Relaxed structures: AlGaTe3

Biaxial strain was applied to AlGaTe3 in the (100) plane. Positive strain is tensile. Indices refer to the conventional cell of the ordered crystal (Cc). The atoms and the rest of the lattice relaxed, so that the only stress is the imposed one.

AlGaTe3 (Cc), relaxed in HSE06 (our DFT code):
{"group": "Cc", "cell": {"a": 7.426, "b": 12.659, "c": 7.424, "beta": 111.4}, "sites": [["Al", "4a", 0.2508, 0.0879, 0.4999], ["Ga", "4a", 0.2479, 0.4105, 0.5007], ["Te", "4a", 0.1249, 0.2482, 0.6264], ["Te", "4a", 0.1353, 0.0895, 0.115], ["Te", "4a", 0.1353, 0.41, 0.1139]]}

AlGaTe3 (Cc), relaxed in LDA (GPAW):
{"group": "Cc", "cell": {"a": 7.187, "b": 12.321, "c": 7.185, "beta": 110.35}, "sites": [["Al", "4a", 0.2501, 0.0896, 0.5009], ["Ga", "4a", 0.2473, 0.4113, 0.5001], ["Te", "4a", 0.1156, 0.2503, 0.6373], ["Te", "4a", 0.1396, 0.0965, 0.1089], ["Te", "4a", 0.1415, 0.4019, 0.1087]]}

AlGaTe3 (Cc), relaxed in HSE12s (our DFT code):
{"group": "Cc", "cell": {"a": 7.414, "b": 12.642, "c": 7.413, "beta": 111.32}, "sites": [["Al", "4a", 0.2508, 0.0881, 0.4999], ["Ga", "4a", 0.2481, 0.4105, 0.5007], ["Te", "4a", 0.1247, 0.2483, 0.6262], ["Te", "4a", 0.1352, 0.4101, 0.114], ["Te", "4a", 0.1353, 0.0893, 0.1151]]}

AlGaTe3 (Cc), -2% biaxial strain in the (100) plane, relaxed in HSE06 (our DFT code):
{"group": "Cc", "cell": {"a": 7.449, "b": 12.406, "c": 7.276, "beta": 110.88}, "sites": [["Al", "4a", 0.2518, 0.0879, 0.5], ["Ga", "4a", 0.2485, 0.4109, 0.5004], ["Te", "4a", 0.127, 0.2484, 0.636], ["Te", "4a", 0.1332, 0.0928, 0.1104], ["Te", "4a", 0.1336, 0.4063, 0.1091]]}

AlGaTe3 (Cc), -2% biaxial strain in the (100) plane, relaxed in PBEsol (our DFT code):
{"group": "Cc", "cell": {"a": 7.316, "b": 12.221, "c": 7.137, "beta": 110.11}, "sites": [["Al", "4a", 0.2525, 0.089, 0.5018], ["Ga", "4a", 0.2486, 0.4114, 0.5007], ["Te", "4a", 0.117, 0.2497, 0.641], ["Te", "4a", 0.137, 0.0981, 0.1067], ["Te", "4a", 0.1391, 0.4001, 0.1057]]}

AlGaTe3 (Cc), -2% biaxial strain in the (100) plane, relaxed in r2SCAN (our DFT code):
{"group": "Cc", "cell": {"a": 7.457, "b": 12.411, "c": 7.277, "beta": 110.83}, "sites": [["Al", "4a", 0.2519, 0.0882, 0.5002], ["Ga", "4a", 0.2486, 0.4112, 0.5005], ["Te", "4a", 0.1264, 0.249, 0.6355], ["Te", "4a", 0.133, 0.0928, 0.1101], ["Te", "4a", 0.1342, 0.4061, 0.1095]]}

AlGaTe3 (Cc), -2% biaxial strain in the (100) plane, relaxed in LDA (GPAW):
{"group": "Cc", "cell": {"a": 7.221, "b": 12.074, "c": 7.042, "beta": 109.81}, "sites": [["Al", "4a", 0.2528, 0.0897, 0.5024], ["Ga", "4a", 0.2492, 0.4119, 0.5007], ["Te", "4a", 0.1132, 0.2506, 0.6414], ["Te", "4a", 0.1381, 0.099, 0.106], ["Te", "4a", 0.1408, 0.3985, 0.1054]]}

AlGaTe3 (Cc), -2% biaxial strain in the (100) plane, relaxed in HSE12s (our DFT code):
{"group": "Cc", "cell": {"a": 7.437, "b": 12.39, "c": 7.264, "beta": 110.78}, "sites": [["Al", "4a", 0.2518, 0.0879, 0.4999], ["Ga", "4a", 0.2488, 0.4109, 0.5003], ["Te", "4a", 0.1267, 0.2484, 0.6357], ["Te", "4a", 0.1333, 0.0927, 0.1106], ["Te", "4a", 0.1336, 0.4064, 0.1093]]}

AlGaTe3 (Cc), -1% biaxial strain in the (100) plane, relaxed in HSE06 (our DFT code):
{"group": "Cc", "cell": {"a": 7.437, "b": 12.532, "c": 7.35, "beta": 111.14}, "sites": [["Al", "4a", 0.2512, 0.0879, 0.4999], ["Ga", "4a", 0.2481, 0.4107, 0.5005], ["Te", "4a", 0.1261, 0.2483, 0.6314], ["Te", "4a", 0.1343, 0.0912, 0.1126], ["Te", "4a", 0.1344, 0.4081, 0.1114]]}

AlGaTe3 (Cc), -1% biaxial strain in the (100) plane, relaxed in PBEsol (our DFT code):
{"group": "Cc", "cell": {"a": 7.3, "b": 12.346, "c": 7.21, "beta": 110.37}, "sites": [["Al", "4a", 0.2511, 0.0889, 0.501], ["Ga", "4a", 0.2476, 0.4111, 0.5003], ["Te", "4a", 0.1183, 0.2496, 0.6389], ["Te", "4a", 0.1377, 0.0968, 0.1081], ["Te", "4a", 0.1394, 0.4019, 0.1074]]}

AlGaTe3 (Cc), -1% biaxial strain in the (100) plane, relaxed in r2SCAN (our DFT code):
{"group": "Cc", "cell": {"a": 7.441, "b": 12.537, "c": 7.352, "beta": 111.07}, "sites": [["Al", "4a", 0.2512, 0.0882, 0.5], ["Ga", "4a", 0.2481, 0.411, 0.5006], ["Te", "4a", 0.1257, 0.2489, 0.6314], ["Te", "4a", 0.1341, 0.0913, 0.1122], ["Te", "4a", 0.135, 0.4078, 0.1117]]}

AlGaTe3 (Cc), -1% biaxial strain in the (100) plane, relaxed in LDA (GPAW):
{"group": "Cc", "cell": {"a": 7.204, "b": 12.197, "c": 7.114, "beta": 110.09}, "sites": [["Al", "4a", 0.2512, 0.0897, 0.5015], ["Ga", "4a", 0.248, 0.4116, 0.5002], ["Te", "4a", 0.1153, 0.2505, 0.6402], ["Te", "4a", 0.1387, 0.0978, 0.1072], ["Te", "4a", 0.1409, 0.4002, 0.1068]]}

AlGaTe3 (Cc), -1% biaxial strain in the (100) plane, relaxed in HSE12s (our DFT code):
{"group": "Cc", "cell": {"a": 7.425, "b": 12.516, "c": 7.339, "beta": 111.05}, "sites": [["Al", "4a", 0.2512, 0.088, 0.4998], ["Ga", "4a", 0.2484, 0.4107, 0.5004], ["Te", "4a", 0.126, 0.2484, 0.6314], ["Te", "4a", 0.1343, 0.091, 0.1127], ["Te", "4a", 0.1343, 0.4082, 0.1115]]}

AlGaTe3 (Cc), +1% biaxial strain in the (100) plane, relaxed in HSE06 (our DFT code):
{"group": "Cc", "cell": {"a": 7.415, "b": 12.786, "c": 7.499, "beta": 111.67}, "sites": [["Al", "4a", 0.2505, 0.088, 0.5], ["Ga", "4a", 0.2478, 0.4103, 0.5011], ["Te", "4a", 0.123, 0.2482, 0.6205], ["Te", "4a", 0.1364, 0.4119, 0.1166], ["Te", "4a", 0.1364, 0.0876, 0.1176]]}

AlGaTe3 (Cc), +1% biaxial strain in the (100) plane, relaxed in PBEsol (our DFT code):
{"group": "Cc", "cell": {"a": 7.272, "b": 12.595, "c": 7.356, "beta": 110.92}, "sites": [["Al", "4a", 0.2503, 0.0889, 0.4994], ["Ga", "4a", 0.2531, 0.4106, 0.4992], ["Te", "4a", 0.3588, 0.4057, 0.8877], ["Te", "4a", 0.3599, 0.0937, 0.8875], ["Te", "4a", 0.3838, 0.2492, 0.3704]]}

AlGaTe3 (Cc), +1% biaxial strain in the (100) plane, relaxed in r2SCAN (our DFT code):
{"group": "Cc", "cell": {"a": 7.412, "b": 12.791, "c": 7.5, "beta": 111.58}, "sites": [["Al", "4a", 0.2503, 0.0883, 0.5], ["Ga", "4a", 0.2476, 0.4106, 0.5011], ["Te", "4a", 0.1227, 0.2488, 0.6212], ["Te", "4a", 0.1364, 0.088, 0.1169], ["Te", "4a", 0.137, 0.4114, 0.1166]]}

AlGaTe3 (Cc), +1% biaxial strain in the (100) plane, relaxed in LDA (GPAW):
{"group": "Cc", "cell": {"a": 7.172, "b": 12.443, "c": 7.257, "beta": 110.64}, "sites": [["Al", "4a", 0.2506, 0.0896, 0.4993], ["Ga", "4a", 0.253, 0.411, 0.4996], ["Te", "4a", 0.3575, 0.4039, 0.8888], ["Te", "4a", 0.3591, 0.095, 0.8889], ["Te", "4a", 0.3857, 0.2501, 0.3676]]}

AlGaTe3 (Cc), +1% biaxial strain in the (100) plane, relaxed in HSE12s (our DFT code):
{"group": "Cc", "cell": {"a": 7.403, "b": 12.769, "c": 7.487, "beta": 111.59}, "sites": [["Al", "4a", 0.2506, 0.0881, 0.5], ["Ga", "4a", 0.2481, 0.4104, 0.501], ["Te", "4a", 0.1227, 0.2483, 0.6203], ["Te", "4a", 0.1363, 0.412, 0.1168], ["Te", "4a", 0.1365, 0.0874, 0.1177]]}

AlGaTe3 (Cc), +2% biaxial strain in the (100) plane, relaxed in HSE06 (our DFT code) (doubtful):
{"group": "Cc", "cell": {"a": 7.404, "b": 12.912, "c": 7.573, "beta": 111.95}, "sites": [["Al", "4a", 0.2495, 0.0881, 0.4997], ["Ga", "4a", 0.2522, 0.4101, 0.4985], ["Te", "4a", 0.3624, 0.0856, 0.8797], ["Te", "4a", 0.3626, 0.414, 0.8805], ["Te", "4a", 0.3792, 0.2481, 0.3857]]}

AlGaTe3 (Cc), +2% biaxial strain in the (100) plane, relaxed in PBEsol (our DFT code):
{"group": "Cc", "cell": {"a": 7.258, "b": 12.72, "c": 7.428, "beta": 111.2}, "sites": [["Al", "4a", 0.2504, 0.0889, 0.4992], ["Ga", "4a", 0.2529, 0.4103, 0.4985], ["Te", "4a", 0.3574, 0.4078, 0.8846], ["Te", "4a", 0.3583, 0.0919, 0.8847], ["Te", "4a", 0.3867, 0.249, 0.3772]]}

AlGaTe3 (Cc), +2% biaxial strain in the (100) plane, relaxed in r2SCAN (our DFT code):
{"group": "Cc", "cell": {"a": 7.398, "b": 12.917, "c": 7.574, "beta": 111.85}, "sites": [["Al", "4a", 0.2499, 0.0884, 0.4998], ["Ga", "4a", 0.2524, 0.4104, 0.4985], ["Te", "4a", 0.3618, 0.4133, 0.8807], ["Te", "4a", 0.3623, 0.0862, 0.8805], ["Te", "4a", 0.3794, 0.2487, 0.3846]]}

AlGaTe3 (Cc), +2% biaxial strain in the (100) plane, relaxed in LDA (GPAW):
{"group": "Cc", "cell": {"a": 7.155, "b": 12.567, "c": 7.329, "beta": 110.92}, "sites": [["Al", "4a", 0.2508, 0.0896, 0.4991], ["Ga", "4a", 0.2529, 0.4107, 0.4988], ["Te", "4a", 0.356, 0.406, 0.8857], ["Te", "4a", 0.3573, 0.0933, 0.8861], ["Te", "4a", 0.3889, 0.2499, 0.3744]]}

AlGaTe3 (Cc), +2% biaxial strain in the (100) plane, relaxed in HSE12s (our DFT code):
{"group": "Cc", "cell": {"a": 7.392, "b": 12.896, "c": 7.561, "beta": 111.87}, "sites": [["Al", "4a", 0.2495, 0.0882, 0.4997], ["Ga", "4a", 0.2518, 0.4102, 0.4985], ["Te", "4a", 0.3623, 0.0855, 0.8795], ["Te", "4a", 0.3626, 0.4141, 0.8804], ["Te", "4a", 0.3796, 0.2482, 0.386]]}

AlGaTe3 (Cc), +2% biaxial strain in the (100) plane, other dimensions held, relaxed in HSE06 (our DFT code):
{"group": "Cc", "cell": {"a": 7.446, "b": 12.912, "c": 7.573, "beta": 111.77}, "sites": [["Al", "4a", 0.2493, 0.0879, 0.4999], ["Ga", "4a", 0.2521, 0.4103, 0.4987], ["Te", "4a", 0.3639, 0.0853, 0.8801], ["Te", "4a", 0.364, 0.4142, 0.881], ["Te", "4a", 0.3766, 0.2481, 0.3844]]}

AlGaTe3 (Cc), +2% biaxial strain in the (100) plane, other dimensions held, relaxed in PBEsol (our DFT code):
{"group": "Cc", "cell": {"a": 7.304, "b": 12.72, "c": 7.428, "beta": 111.02}, "sites": [["Al", "4a", 0.2501, 0.0887, 0.4994], ["Ga", "4a", 0.2528, 0.4105, 0.4987], ["Te", "4a", 0.359, 0.408, 0.8852], ["Te", "4a", 0.36, 0.0916, 0.8851], ["Te", "4a", 0.3839, 0.249, 0.3758]]}

AlGaTe3 (Cc), +2% biaxial strain in the (100) plane, other dimensions held, relaxed in r2SCAN (our DFT code):
{"group": "Cc", "cell": {"a": 7.446, "b": 12.917, "c": 7.574, "beta": 111.7}, "sites": [["Al", "4a", 0.2496, 0.0882, 0.5], ["Ga", "4a", 0.2523, 0.4106, 0.4987], ["Te", "4a", 0.3634, 0.4135, 0.8812], ["Te", "4a", 0.3639, 0.0859, 0.881], ["Te", "4a", 0.3767, 0.2486, 0.3833]]}

AlGaTe3 (Cc), +2% biaxial strain in the (100) plane, other dimensions held, relaxed in LDA (GPAW):
{"group": "Cc", "cell": {"a": 7.206, "b": 12.567, "c": 7.329, "beta": 110.74}, "sites": [["Al", "4a", 0.2503, 0.0894, 0.4992], ["Ga", "4a", 0.2526, 0.4108, 0.4989], ["Te", "4a", 0.3576, 0.4062, 0.8862], ["Te", "4a", 0.3591, 0.093, 0.8866], ["Te", "4a", 0.3864, 0.2499, 0.3732]]}

AlGaTe3 (Cc), +2% biaxial strain in the (100) plane, other dimensions held, relaxed in HSE12s (our DFT code):
{"group": "Cc", "cell": {"a": 7.433, "b": 12.896, "c": 7.561, "beta": 111.69}, "sites": [["Al", "4a", 0.2493, 0.088, 0.5], ["Ga", "4a", 0.2518, 0.4104, 0.4988], ["Te", "4a", 0.3638, 0.0852, 0.8799], ["Te", "4a", 0.3641, 0.4143, 0.8809], ["Te", "4a", 0.3769, 0.2482, 0.3846]]}
